Crystal record: KTiOTe (Pmm2)

KTiOTe was modelled from RbTiOSe (Pmm2; itself a randomly generated crystal) by replacing Rb by K, then replacing Se by Te.

How was it computed?
We optimised the atoms and lattice with plane-wave PBE in GPAW, keeping the symmetry. We then ran LAK (VASP) on the result.

Computing times, on virtual CPUs of a shared server
Method | k-points | One run
PBE (GPAW) | 11×9×6 | 2.3 min on 8 CPUs
LAK (VASP) | 11×9×6 | not given
One run is the wall time to compute the 4-atom cell from scratch, at fixed geometry with those k-points, plus any analysis of its bands, orbitals and charges, which differs between methods.

The density of states is a broadened average over interpolated bands, and can be 20% or more from the value at the Fermi level itself. The Fermi velocity is from interpolated bands, which at times puts it 10 to 20% too low. Bulk KTiOTe was computed with parallel spins. At its relaxed geometry under PBE, one antiparallel start ends about 50 meV per magnetic atom higher, and no other order was tried.

Where are the atoms?
The crystal is orthorhombic (Pmm2). Its primitive cell in fractional coordinates:
a, b, c = 3.613, 4.808, 6.323 Å; α, β, γ = 90°, 90°, 90°
O 0.5 0 0.8297
Ti 0 0 0.94
Te 0 0.5 0.1476
K 0.5 0.5 0.6126

What does the calculation predict?
Property | PBE | LAK
Formation energy (eV/atom) | −1.367 | n/a
Spin moment per atom (μB) | 0.27 | 0.26
Volume per atom (Å³) | 27.46 | n/a
Density of states at E_F (states/eV per atom) | 0.58 | 0.18
Mean Fermi velocity (10⁵ m/s) | 1.9 | 2.1

It has no band gap in PBE, and the states at the Fermi level are mainly Ti d. The machine-learned potential SevenNet-0 has no result, as it relaxes the parent to another structure.